Relaxed crystal structures

Ga2SiSe (I-42d), relaxed in r2SCANh:
{"group": "I-42d", "cell": {"a": 5.669, "c": 11.461}, "sites": [["Ga", "8d", 0.2234, 0.25, 0.125], ["Si", "4a", 0, 0, 0], ["Se", "4b", 0, 0, 0.5]]}

Ga2SiTe (I-42d), relaxed in r2SCANh:
{"group": "I-42d", "cell": {"a": 5.897, "c": 11.808}, "sites": [["Ga", "8d", 0.2, 0.25, 0.125], ["Si", "4a", 0, 0, 0], ["Te", "4b", 0, 0, 0.5]]}

Al2SiSe (I-42d), relaxed in r2SCANh:
{"group": "I-42d", "cell": {"a": 5.693, "c": 11.511}, "sites": [["Al", "8d", 0.2302, 0.25, 0.125], ["Si", "4a", 0, 0, 0], ["Se", "4b", 0, 0, 0.5]]}

In2SiSe (I-42d), relaxed in r2SCANh:
{"group": "I-42d", "cell": {"a": 6.09, "c": 12.388}, "sites": [["In", "8d", 0.2232, 0.25, 0.125], ["Si", "4a", 0, 0, 0], ["Se", "4b", 0, 0, 0.5]]}

Ga2SiS (I-42d), relaxed in r2SCANh:
{"group": "I-42d", "cell": {"a": 5.527, "c": 11.217}, "sites": [["Ga", "8d", 0.2394, 0.25, 0.125], ["Si", "4a", 0, 0, 0], ["S", "4b", 0, 0, 0.5]]}

GaP (F-43m), relaxed in r2SCANh:
{"group": "F-43m", "cell": {"a": 5.446}, "sites": [["Ga", "4a", 0, 0, 0], ["P", "4c", 0.25, 0.25, 0.25]]}

InP (F-43m), relaxed in r2SCANh:
{"group": "F-43m", "cell": {"a": 5.893}, "sites": [["In", "4a", 0, 0, 0], ["P", "4c", 0.25, 0.25, 0.25]]}
